Relaxed structures from a DFT study of these cases:
- a Si vacancy with added H near the interface of SiO2 on Si(001) (model 3)
- a Si vacancy near the interface of SiO2 on Si(001) (model 3)

They can include metastable forms and reference structures, such as a clean host or a free molecule. Learned potentials proposed many of the starting structures, and made any amorphous part.

A periodic cell (H6O69Si132, charge +1, net moment 1 μB), relaxed in r2SCAN:
207
Lattice="10.8886 0 0 0 10.8886 0 0.5359 0.1607 30.0152" pbc="T T T"
O 2.794 8.21 0.163
O 8.303 2.718 0.258
Si 4.397 4.112 0.624
Si 1.643 7.111 0.601
Si 3.919 9.331 0.622
Si 1.272 1.305 0.715
Si 9.13 9.113 0.74
Si 7.236 1.57 0.773
Si 9.417 3.791 0.835
Si 7.435 7.39 0.773
Si 2.807 5.418 1.85
Si 2.811 0.05 1.979
Si 8.298 5.532 1.988
Si 0.073 8.216 1.98
Si 5.559 8.223 1.954
Si 5.658 2.777 2.069
Si 8.287 10.853 2.107
Si 10.914 2.629 2.185
Si 4.202 1.403 3.342
Si 1.466 4.106 3.326
Si 4.193 6.779 3.269
Si 6.948 4.178 3.418
Si 9.69 6.808 3.392
Si 1.432 9.583 3.355
Si 6.819 9.583 3.418
Si 9.606 1.285 3.528
Si 2.826 2.757 4.71
Si 5.514 5.485 4.748
Si 2.822 8.165 4.657
Si 8.25 8.185 4.713
Si 5.508 0.057 4.782
Si 8.264 2.749 4.782
Si 0.139 5.448 4.754
Si 0.115 10.859 4.837
Si 1.47 1.397 6.106
Si 6.881 1.411 6.135
Si 4.149 4.123 6.111
Si 9.652 4.094 6.115
Si 1.482 6.835 6.093
Si 6.897 6.836 6.096
Si 4.147 9.533 6.075
Si 9.595 9.516 6.138
Si 8.266 5.458 7.449
Si 10.99 2.73 7.492
Si 5.526 2.781 7.472
Si 2.788 5.475 7.509
Si 5.519 8.192 7.454
Si 10.976 8.158 7.471
Si 2.805 10.901 7.454
Si 8.247 10.919 7.495
Si 4.159 1.408 8.787
Si 6.908 4.12 8.833
Si 4.181 6.836 8.85
Si 9.619 6.794 8.833
Si 1.435 9.548 8.814
Si 6.874 9.542 8.83
Si 9.618 1.392 8.869
Si 1.398 4.11 8.886
Si 5.489 10.94 10.142
Si 2.817 2.744 10.182
Si 8.247 2.773 10.236
Si 5.577 5.489 10.205
Si 2.786 8.197 10.189
Si 8.25 8.155 10.165
Si 10.982 10.895 10.207
Si 10.873 5.427 10.287
Si 1.454 1.405 11.54
Si 6.883 1.359 11.523
Si 4.223 4.112 11.539
Si 1.452 6.778 11.533
Si 9.605 9.493 11.517
Si 4.117 9.641 11.511
Si 6.906 6.853 11.61
Si 9.44 4.138 11.766
Si 5.532 8.322 12.797
Si 8.211 10.84 12.835
Si 5.45 2.621 12.861
Si 10.99 2.757 12.899
Si 2.892 5.482 12.893
Si 10.926 8.081 12.859
Si 2.796 0.07 12.954
Si 7.977 5.537 13.303
Si 9.598 1.303 14.095
Si 1.421 9.436 14.126
Si 1.56 4.072 14.22
Si 4.307 6.928 14.158
Si 6.891 9.534 14.285
Si 4.215 1.372 14.412
Si 9.655 6.802 14.405
Si 6.06 5.77 15.284
Si 10.916 10.765 15.426
Si 2.846 8.202 15.506
Si 8.423 2.611 15.598
Si 11.144 5.397 15.628
Si 3.076 2.992 15.709
Si 8.298 8.238 15.683
Si 5.626 10.911 15.734
O 1.109 0.919 16.084
Si 4.457 4.622 16.589
Si 10.145 3.649 16.804
Si 1.929 6.535 16.863
Si 4.029 9.626 16.897
Si 7.337 1.111 17.028
Si 9.477 9.752 16.962
Si 0.89 2.034 17.247
O 2.399 2.663 17.215
O 3.299 5.664 17.178
Si 6.95 7.068 17.204
O 8.406 10.857 17.55
H 3.122 10.534 17.654
O 5.275 4.04 17.859
H 9.755 4.012 18.176
O 1.23 7.072 18.24
O 10.182 8.935 18.192
O 6.846 1.958 18.333
Si 5.4 8.473 18.352
O 0.399 1.226 18.557
Si 6.392 3.429 18.843
O 9.643 6.423 18.936
Si 10.761 7.61 18.947
O 7.662 4.438 18.957
Si 8.064 6.017 19.125
O 6.04 9.756 19.184
O 4.785 7.471 19.499
Si 10.949 1.205 20.141
O 5.707 3.267 20.277
O 11.161 8.079 20.439
O 9.354 1.101 20.462
O 4.765 0.812 20.631
O 0.629 2.583 20.727
O 7.76 6.365 20.697
Si 5.69 10.379 20.653
O 0.747 10.742 20.736
O 3.213 2.864 21.039
Si 4.571 7.66 21.105
Si 4.722 2.345 21.163
O 7.077 10.806 21.337
O 1.611 4.936 21.409
Si 10.998 9.392 21.378
O 3.056 7.234 21.464
O 4.891 9.214 21.461
Si 8.635 0.167 21.592
Si 1.764 3.315 21.604
O 9.405 9.63 21.588
O 5.55 6.709 21.958
Si 7.042 6.128 22.144
Si 2.36 6.048 22.318
O 7.008 4.562 22.581
O 5.285 2.496 22.675
O 0.824 9.141 22.795
O 8.793 0.867 23.032
O 1.499 2.831 23.118
O 3.513 5.222 23.102
O 7.737 6.961 23.348
O 1.391 6.673 23.442
Si 6.249 3.48 23.535
H 1.967 3.243 23.851
Si 0.694 8.034 23.963
O 10.049 7.702 24.253
O 7.272 2.546 24.363
Si 8.131 1.179 24.465
O 5.369 4.298 24.626
Si 3.966 5.09 24.638
Si 8.6 7.205 24.695
O 7.203 10.803 24.925
O 2.78 4.21 25.324
O 4.114 6.544 25.316
O 1.364 8.591 25.306
O 9.353 1.423 25.497
O 8.709 5.8 25.514
O 7.982 8.363 25.658
O 5.46 8.821 25.722
Si 6.905 9.549 25.917
H 2.841 10.575 25.868
O 0.775 2.697 26.153
Si 4.573 7.643 26.415
Si 2.162 9.411 26.446
Si 10.174 2.226 26.623
Si 2.054 3.567 26.616
O 9.363 3.593 26.979
Si 8.974 5.172 26.982
O 3.269 8.367 27.053
O 3.128 2.605 27.343
O 5.301 4.146 27.42
O 6.942 10.166 27.428
O 5.427 6.829 27.54
O 1.647 4.769 27.611
O 1.122 9.935 27.58
O 5.391 1.439 27.735
O 10.193 6.017 27.674
O 7.621 5.343 27.849
O 10.371 1.179 27.857
Si 4.582 2.809 28.008
Si 6.036 5.436 28.101
Si 6.159 0.218 28.485
Si 0.578 5.526 28.552
Si 11.036 10.764 28.567
O 9.918 9.751 29.187
O 1.364 6.733 29.291
O 5.093 10.191 29.302
H 7.679 7.305 29.358
O 7.209 0.914 29.497
O 4.428 3.097 29.602
O 10.894 4.468 29.628
O 5.766 5.352 29.711
H 2.338 2.423 29.756
O 0.954 0.352 29.887

A periodic cell (H6O69Si132, charge +2), relaxed in r2SCAN:
207
Lattice="10.8886 0 0 0 10.8886 0 0.5359 0.1607 30.0152" pbc="T T T"
O 2.822 8.203 0.148
O 8.331 2.716 0.241
Si 4.407 4.117 0.608
Si 1.664 7.11 0.579
Si 3.943 9.326 0.603
Si 1.292 1.292 0.693
Si 7.259 1.572 0.749
Si 9.147 9.107 0.725
Si 9.445 3.788 0.814
Si 7.461 7.383 0.752
Si 2.827 5.421 1.829
Si 5.587 8.219 1.926
Si 2.84 0.046 1.954
Si 5.685 2.783 2.039
Si 8.33 5.529 1.962
Si 0.099 8.216 1.954
Si 8.309 10.854 2.081
Si 0.058 2.63 2.16
Si 4.228 6.772 3.241
Si 4.238 1.397 3.31
Si 1.499 4.1 3.303
Si 1.466 9.579 3.328
Si 6.988 4.17 3.389
Si 9.725 6.805 3.368
Si 6.85 9.576 3.391
Si 9.64 1.278 3.498
Si 2.864 8.165 4.62
Si 5.542 0.052 4.749
Si 8.305 2.747 4.748
Si 2.865 2.75 4.676
Si 0.176 5.442 4.726
Si 5.561 5.484 4.71
Si 8.286 8.182 4.68
Si 0.154 10.859 4.801
Si 4.183 9.533 6.046
Si 1.515 1.385 6.074
Si 6.922 1.399 6.098
Si 4.214 4.102 6.063
Si 9.693 4.086 6.084
Si 1.532 6.832 6.052
Si 6.936 6.836 6.066
Si 9.642 9.513 6.099
Si 5.567 2.756 7.44
Si 2.868 5.468 7.444
Si 8.306 5.454 7.407
Si 0.143 8.161 7.421
Si 5.569 8.199 7.427
Si 2.848 10.896 7.432
Si 8.295 10.913 7.449
Si 0.149 2.726 7.456
Si 4.206 1.385 8.774
Si 9.676 1.371 8.824
Si 1.517 4.076 8.801
Si 6.954 4.108 8.782
Si 9.674 6.795 8.765
Si 4.221 6.85 8.812
Si 1.48 9.538 8.789
Si 6.903 9.567 8.802
Si 8.324 8.169 10.107
Si 5.552 0.063 10.158
Si 2.886 2.74 10.175
Si 8.269 2.743 10.185
Si 5.595 5.436 10.162
Si 11.033 5.464 10.151
Si 2.837 8.195 10.176
Si 11.022 10.879 10.181
Si 6.863 6.923 11.422
Si 1.525 1.361 11.498
Si 9.777 4.004 11.453
Si 4.253 4.103 11.549
Si 1.507 6.781 11.527
Si 9.629 9.504 11.504
Si 4.183 9.608 11.502
Si 6.887 1.411 11.552
Si 10.904 8.032 12.827
Si 5.575 8.244 12.842
Si 8.221 10.855 12.81
Si 11.072 2.714 12.898
Si 2.912 5.461 12.898
Si 5.638 2.845 12.98
Si 2.85 10.934 12.957
Si 9.598 1.318 14.08
Si 1.402 9.405 14.114
Si 1.58 4.067 14.245
Si 4.275 6.902 14.214
Si 9.594 6.713 14.348
Si 6.902 9.542 14.262
Si 4.25 1.444 14.369
Si 7.068 4.261 14.367
Si 10.894 10.754 15.38
Si 8.427 2.725 15.537
Si 2.817 8.202 15.518
Si 11.083 5.368 15.598
Si 5.813 5.812 15.639
Si 8.242 8.161 15.631
Si 5.584 10.914 15.671
Si 3.066 2.969 15.758
O 1.084 0.881 16.079
Si 10.155 3.628 16.843
Si 4.249 4.625 16.843
Si 7.263 1.162 16.917
Si 1.805 6.587 16.883
Si 3.996 9.661 16.895
Si 9.424 9.751 16.899
O 2.379 2.58 17.245
Si 0.863 1.976 17.26
Si 6.91 7.155 17.295
O 3.043 5.624 17.363
O 8.353 10.907 17.378
H 3.082 10.605 17.593
O 5.05 4.028 18.115
O 6.778 2.011 18.211
H 9.74 4.013 18.202
O 1.084 7.204 18.194
O 9.997 8.985 18.217
Si 5.364 8.567 18.402
O 0.34 1.159 18.546
Si 6.333 3.419 18.888
O 7.579 4.465 18.881
O 9.571 6.439 18.93
Si 10.63 7.675 18.963
Si 8.002 6.024 19.152
O 5.985 9.849 19.226
O 4.751 7.536 19.519
Si 10.947 1.216 20.147
O 5.856 3.136 20.379
O 11.058 8.127 20.444
O 9.354 1.159 20.488
O 0.697 2.601 20.637
O 4.682 0.804 20.748
O 7.736 6.317 20.727
Si 5.664 10.415 20.728
O 0.73 10.761 20.763
O 3.274 2.974 20.996
Si 4.559 7.674 21.14
Si 4.729 2.351 21.236
O 1.601 4.967 21.392
Si 10.956 9.427 21.414
O 7.061 10.889 21.352
O 3.037 7.268 21.483
O 4.931 9.207 21.528
Si 8.618 0.245 21.628
Si 1.797 3.348 21.555
O 9.373 9.701 21.646
O 5.526 6.68 21.953
Si 7.016 6.108 22.181
Si 2.342 6.067 22.323
O 6.99 4.55 22.631
O 5.229 2.517 22.765
O 0.809 9.144 22.805
O 1.528 2.81 23.048
O 8.768 0.969 23.052
O 3.497 5.241 23.101
O 1.362 6.675 23.445
O 7.713 6.967 23.359
Si 6.219 3.495 23.606
H 1.968 3.216 23.803
Si 0.676 8.037 23.976
O 10.027 7.716 24.25
O 7.227 2.56 24.449
Si 8.107 1.203 24.503
Si 3.931 5.115 24.645
O 5.349 4.354 24.666
Si 8.586 7.207 24.703
O 7.2 10.794 24.905
O 2.751 4.205 25.298
O 4.054 6.57 25.323
O 1.352 8.586 25.317
O 9.329 1.421 25.537
O 8.711 5.798 25.511
O 7.969 8.358 25.669
O 5.45 8.826 25.707
H 2.825 10.585 25.832
Si 6.896 9.549 25.907
O 0.765 2.688 26.152
Si 4.555 7.66 26.413
Si 2.157 9.429 26.437
Si 10.167 2.233 26.644
Si 2.044 3.565 26.601
O 9.366 3.605 26.994
Si 8.974 5.182 26.985
O 3.269 8.403 27.063
O 3.128 2.615 27.329
O 5.3 4.155 27.417
O 6.942 10.177 27.412
O 5.417 6.838 27.526
O 1.646 4.779 27.585
O 1.126 9.964 27.572
O 5.392 1.449 27.727
O 10.191 6.031 27.677
O 7.618 5.359 27.844
O 10.373 1.199 27.888
Si 4.58 2.818 27.998
Si 6.032 5.449 28.089
Si 6.166 0.23 28.468
Si 0.587 5.536 28.534
Si 11.037 10.77 28.569
O 9.923 9.742 29.172
O 1.382 6.739 29.273
H 7.71 7.297 29.337
O 5.108 10.198 29.29
O 7.224 0.921 29.477
O 4.426 3.103 29.595
O 10.923 4.471 29.615
H 2.347 2.387 29.708
O 5.766 5.366 29.701
O 0.948 0.33 29.907

A periodic cell (H6O69Si132), relaxed in r2SCAN:
207
Lattice="10.8886 0 0 0 10.8886 0 0.5359 0.1607 30.0152" pbc="T T T"
O 2.775 8.209 0.138
O 8.287 2.714 0.239
Si 4.374 4.109 0.638
Si 1.627 7.113 0.599
Si 3.9 9.329 0.606
Si 1.245 1.308 0.717
Si 9.109 9.104 0.731
Si 7.22 1.574 0.779
Si 9.396 3.781 0.84
Si 7.41 7.387 0.757
Si 2.777 5.416 1.834
Si 5.532 8.217 1.932
Si 2.791 0.046 1.956
Si 8.272 5.525 1.962
Si 0.051 8.211 1.963
Si 5.641 2.775 2.063
Si 8.264 10.848 2.091
Si 10.883 2.621 2.187
Si 4.182 1.396 3.321
Si 1.438 4.101 3.312
Si 4.164 6.773 3.252
Si 1.408 9.582 3.335
Si 6.932 4.176 3.408
Si 9.661 6.797 3.366
Si 6.792 9.576 3.398
Si 9.577 1.272 3.526
Si 2.791 8.162 4.629
Si 2.802 2.748 4.676
Si 0.102 5.44 4.726
Si 5.485 5.476 4.718
Si 8.22 8.17 4.677
Si 5.478 0.049 4.756
Si 8.233 2.741 4.769
Si 0.091 10.849 4.814
Si 1.452 1.39 6.073
Si 6.85 1.393 6.119
Si 4.133 4.099 6.077
Si 9.62 4.089 6.098
Si 1.443 6.828 6.056
Si 6.85 6.838 6.064
Si 4.109 9.536 6.05
Si 9.567 9.493 6.099
Si 10.976 2.719 7.448
Si 2.771 5.469 7.437
Si 8.205 5.453 7.402
Si 10.942 8.15 7.441
Si 5.485 8.208 7.422
Si 2.768 10.897 7.432
Si 5.477 2.742 7.456
Si 8.222 10.881 7.45
Si 9.615 1.339 8.794
Si 4.116 1.368 8.804
Si 1.412 4.101 8.809
Si 6.86 4.098 8.786
Si 9.537 6.81 8.775
Si 4.123 6.852 8.785
Si 1.398 9.544 8.794
Si 6.829 9.552 8.823
Si 8.224 2.689 10.106
Si 10.856 5.429 10.114
Si 5.496 5.494 10.109
Si 2.784 2.743 10.169
Si 2.756 8.208 10.164
Si 8.189 8.163 10.164
Si 5.463 10.92 10.184
Si 10.95 10.872 10.2
Si 1.31 6.817 11.41
Si 1.438 1.376 11.537
Si 6.841 1.41 11.522
Si 4.181 4.137 11.484
Si 9.515 4.053 11.501
Si 6.842 6.78 11.548
Si 9.517 9.531 11.541
Si 4.133 9.552 11.571
Si 2.692 5.479 12.706
Si 10.888 2.707 12.844
Si 10.799 8.051 12.838
Si 2.865 0.118 12.941
Si 5.762 3.034 12.863
Si 7.959 5.175 12.884
Si 5.503 8.157 12.921
Si 8.129 10.886 12.915
Si 1.288 9.555 14.041
Si 1.431 4.073 14.092
Si 3.969 6.842 14.11
Si 9.388 1.502 14.218
Si 4.387 1.557 14.326
Si 9.456 6.612 14.297
Si 6.828 9.496 14.368
Si 2.684 8.326 15.428
Si 10.811 10.872 15.393
Si 3.096 3.143 15.493
Si 11.08 5.399 15.564
Si 8.217 8.063 15.705
Si 5.621 0.109 15.791
Si 4.259 5.176 15.757
Si 8.254 2.905 15.879
O 1.108 0.879 16.102
Si 6.445 4.733 16.515
Si 1.863 6.62 16.771
Si 4.066 9.562 16.847
Si 10.235 3.669 16.89
Si 9.475 9.637 16.893
O 2.504 2.755 17.019
O 3.268 5.766 16.994
Si 7.392 1.103 17.18
Si 1.024 2.07 17.204
Si 7.118 6.859 17.46
O 8.435 10.765 17.5
O 5.863 3.914 17.836
H 3.2 10.349 17.778
O 1.292 7.068 18.231
O 10.208 8.871 18.151
H 10.049 4.11 18.285
Si 5.424 8.338 18.332
O 0.663 1.315 18.6
O 7.108 1.791 18.652
Si 10.869 7.634 18.984
Si 6.711 3.316 19.071
O 6.017 9.685 19.125
O 9.833 6.398 19.179
O 7.957 4.339 19.346
Si 8.275 5.963 19.385
O 4.704 7.453 19.515
Si 11.08 1.263 20.146
O 5.747 3.256 20.34
O 9.473 1.106 20.403
O 0.455 8.202 20.419
O 4.828 0.781 20.637
Si 5.757 10.344 20.595
O 0.652 2.655 20.786
O 0.876 10.832 20.817
O 7.93 6.387 20.923
O 3.252 2.827 21.067
Si 4.6 7.657 21.122
Si 4.76 2.305 21.193
O 7.181 10.772 21.197
O 1.704 4.968 21.409
Si 11.121 9.461 21.405
Si 8.715 0.186 21.52
O 5.007 9.192 21.47
Si 1.825 3.35 21.634
O 3.091 7.299 21.568
O 9.52 9.671 21.582
O 5.57 6.652 21.921
Si 7.051 6.12 22.258
Si 2.4 6.074 22.359
O 5.305 2.45 22.715
O 7.016 4.548 22.673
O 0.877 9.153 22.849
O 8.773 0.91 22.962
O 3.546 5.237 23.142
O 1.556 2.889 23.154
O 1.382 6.657 23.464
O 7.611 6.984 23.505
Si 6.249 3.443 23.589
H 2.015 3.308 23.889
Si 0.68 8.017 23.98
O 10.017 7.691 24.199
Si 8.162 1.156 24.432
O 7.276 2.509 24.412
O 5.355 4.244 24.679
Si 3.981 5.083 24.679
Si 8.6 7.208 24.761
O 7.273 10.753 24.894
O 2.769 4.231 25.349
O 4.153 6.539 25.342
O 9.404 1.404 25.439
O 1.307 8.525 25.365
O 8.738 5.787 25.541
O 5.513 8.808 25.724
O 8.05 8.364 25.765
H 2.786 10.54 25.802
Si 6.951 9.547 25.937
O 0.776 2.696 26.153
Si 4.607 7.651 26.429
Si 2.146 9.388 26.445
Si 10.178 2.203 26.603
Si 2.046 3.565 26.631
O 9.349 3.556 26.968
Si 8.971 5.138 27.003
O 3.296 8.384 27.038
O 3.12 2.594 27.34
O 5.267 4.165 27.431
O 6.949 10.206 27.423
O 1.643 4.759 27.632
O 5.449 6.843 27.565
O 1.141 9.93 27.598
O 5.383 1.453 27.73
O 10.181 5.985 27.698
O 10.358 1.147 27.826
O 7.61 5.304 27.855
Si 4.567 2.815 28.017
Si 6.03 5.434 28.122
Si 6.144 0.231 28.486
Si 0.572 5.511 28.574
Si 11.025 10.748 28.567
O 9.905 9.732 29.17
O 1.348 6.737 29.284
H 7.66 7.312 29.338
O 5.075 10.186 29.277
O 7.185 0.921 29.501
O 4.405 3.098 29.605
O 10.9 4.448 29.644
H 2.302 2.424 29.749
O 5.757 5.345 29.725
O 0.918 0.358 29.887

A periodic cell (H6O69Si132), relaxed in r2SCAN:
207
Lattice="10.8886 0 0 0 10.8886 0 0.5359 0.1607 30.0152" pbc="T T T"
O 2.789 8.162 0.149
O 8.297 2.675 0.253
Si 1.635 7.074 0.614
Si 3.911 9.284 0.617
Si 1.264 1.252 0.733
Si 4.381 4.088 0.655
Si 9.112 9.071 0.733
Si 7.22 1.544 0.791
Si 9.419 3.738 0.837
Si 7.431 7.336 0.765
Si 2.785 5.377 1.852
Si 5.549 8.163 1.934
Si 8.298 5.476 1.974
Si 0.058 8.172 1.97
Si 2.804 10.876 1.977
Si 5.643 2.739 2.076
Si 8.264 10.803 2.096
Si 10.903 2.573 2.188
Si 4.196 1.337 3.337
Si 1.457 4.044 3.322
Si 4.186 6.717 3.261
Si 6.954 4.12 3.418
Si 9.684 6.748 3.382
Si 1.425 9.519 3.354
Si 6.807 9.515 3.405
Si 9.598 1.213 3.52
Si 2.812 8.091 4.64
Si 2.812 2.684 4.69
Si 0.122 5.375 4.74
Si 5.508 5.418 4.729
Si 8.234 8.111 4.694
Si 8.248 2.664 4.768
Si 0.102 10.788 4.822
Si 5.493 10.866 4.768
Si 1.454 1.326 6.088
Si 6.882 1.301 6.128
Si 4.168 4.02 6.08
Si 9.625 4.016 6.092
Si 1.484 6.745 6.072
Si 6.866 6.779 6.086
Si 9.587 9.43 6.116
Si 4.132 9.452 6.064
Si 8.214 5.369 7.406
Si 10.963 8.062 7.432
Si 2.788 10.819 7.419
Si 10.952 2.645 7.457
Si 5.519 2.658 7.452
Si 2.822 5.378 7.454
Si 5.505 8.134 7.468
Si 8.232 10.79 7.494
Si 4.173 1.261 8.774
Si 9.583 1.286 8.841
Si 1.428 4.006 8.784
Si 6.882 4.013 8.807
Si 4.182 6.736 8.835
Si 9.566 6.708 8.764
Si 1.416 9.462 8.764
Si 6.864 9.445 8.901
Si 2.801 2.613 10.084
Si 10.902 5.348 10.099
Si 2.776 8.121 10.128
Si 8.211 2.66 10.204
Si 5.555 5.356 10.201
Si 8.212 7.969 10.217
Si 10.94 10.771 10.157
Si 5.505 10.874 10.238
Si 1.506 1.216 11.437
Si 4.092 4.012 11.447
Si 1.299 6.786 11.388
Si 9.622 3.988 11.54
Si 4.187 9.401 11.525
Si 9.52 9.425 11.498
Si 6.799 1.427 11.656
Si 6.97 6.519 11.714
Si 2.671 5.431 12.637
Si 11.04 2.58 12.725
Si 8.139 10.777 12.84
Si 5.555 7.995 12.87
Si 10.828 8.021 12.852
Si 2.807 10.757 12.858
Si 5.335 2.838 13.069
Si 8.37 5.066 13.247
Si 9.609 1.268 14.002
Si 1.438 4.038 14.031
Si 4.104 6.591 14.052
Si 1.394 9.347 14.084
Si 4.079 1.266 14.267
Si 6.816 9.408 14.276
Si 9.637 6.689 14.44
Si 4.902 4.48 14.946
Si 8.44 2.929 15.168
Si 3.042 3.031 15.404
Si 2.887 8.124 15.414
Si 10.907 10.729 15.354
Si 0.363 5.389 15.614
Si 5.577 10.938 15.609
Si 8.113 8.043 15.732
O 1.083 0.814 16.14
Si 10.143 3.636 16.642
Si 7.32 1.333 16.691
Si 4.048 9.611 16.814
Si 9.347 9.74 16.814
Si 2.015 6.582 16.883
O 2.42 2.805 16.95
Si 0.942 2.089 17.135
Si 5.025 5.425 17.101
O 8.39 0.16 17.196
O 3.431 5.85 17.363
Si 6.791 7.075 17.504
H 3.026 10.476 17.469
O 6.932 2.182 18.032
H 9.626 3.974 17.98
O 1.185 7.217 18.147
O 10.065 9.059 18.14
O 5.323 4.291 18.227
Si 5.364 8.637 18.454
O 0.555 1.435 18.567
Si 6.539 3.482 18.91
O 9.653 6.532 18.933
Si 10.729 7.755 18.875
O 7.805 4.482 19.125
Si 8.112 6.088 19.258
O 5.93 9.958 19.261
O 4.663 7.681 19.601
Si 11.045 1.36 20.129
O 5.987 3 20.333
O 11.174 8.238 20.353
O 9.44 1.282 20.457
O 0.789 10.87 20.73
O 0.745 2.71 20.757
O 7.91 6.422 20.848
Si 5.697 10.486 20.777
O 4.644 0.815 20.88
O 3.367 3.092 20.926
Si 4.784 2.393 21.215
Si 4.619 7.757 21.219
O 7.114 0.149 21.294
Si 11.005 9.516 21.328
O 1.694 5.062 21.434
O 9.412 9.783 21.517
Si 8.681 0.34 21.556
Si 1.916 3.444 21.575
O 5.099 9.25 21.649
O 3.107 7.397 21.653
O 5.587 6.682 21.929
Si 7.088 6.169 22.225
Si 2.394 6.154 22.401
O 7.063 4.603 22.664
O 5.24 2.63 22.751
O 0.783 9.2 22.758
O 8.822 0.969 23.035
O 1.747 2.873 23.073
O 3.531 5.304 23.178
O 7.698 7.034 23.449
O 1.357 6.739 23.485
Si 6.263 3.545 23.608
H 2.197 3.279 23.821
Si 0.679 8.127 23.958
O 10.04 7.801 24.296
O 7.25 2.556 24.417
Si 8.131 1.198 24.473
O 5.412 4.392 24.699
Si 3.979 5.13 24.709
Si 8.613 7.258 24.763
O 7.22 10.792 24.893
O 2.81 4.194 25.347
O 1.4 8.716 25.261
O 4.073 6.577 25.397
O 9.338 1.417 25.525
O 8.754 5.834 25.541
O 5.466 8.831 25.747
O 7.994 8.389 25.751
Si 6.906 9.575 25.934
H 2.862 10.665 25.939
O 0.757 2.688 26.141
Si 4.561 7.683 26.472
Si 2.165 9.484 26.458
Si 10.162 2.228 26.643
Si 2.029 3.562 26.616
O 9.355 3.601 26.983
Si 8.955 5.176 27.008
O 3.258 8.432 27.076
O 3.079 2.6 27.375
O 5.226 4.167 27.443
O 6.928 10.223 27.422
O 1.596 4.783 27.571
O 5.399 6.855 27.599
O 1.087 9.957 27.572
O 5.346 1.447 27.747
O 10.144 6.015 27.75
O 7.568 5.323 27.817
O 10.356 1.192 27.884
Si 4.535 2.813 28.035
Si 5.995 5.438 28.127
Si 6.121 0.23 28.499
Si 0.555 5.5 28.575
Si 11.002 10.757 28.584
O 9.888 9.729 29.175
O 1.356 6.698 29.301
H 7.685 7.253 29.347
O 5.071 10.164 29.29
O 7.169 0.916 29.507
O 4.396 3.086 29.625
O 10.91 4.401 29.626
O 5.759 5.325 29.735
H 2.332 2.352 29.759
O 0.921 0.311 29.909
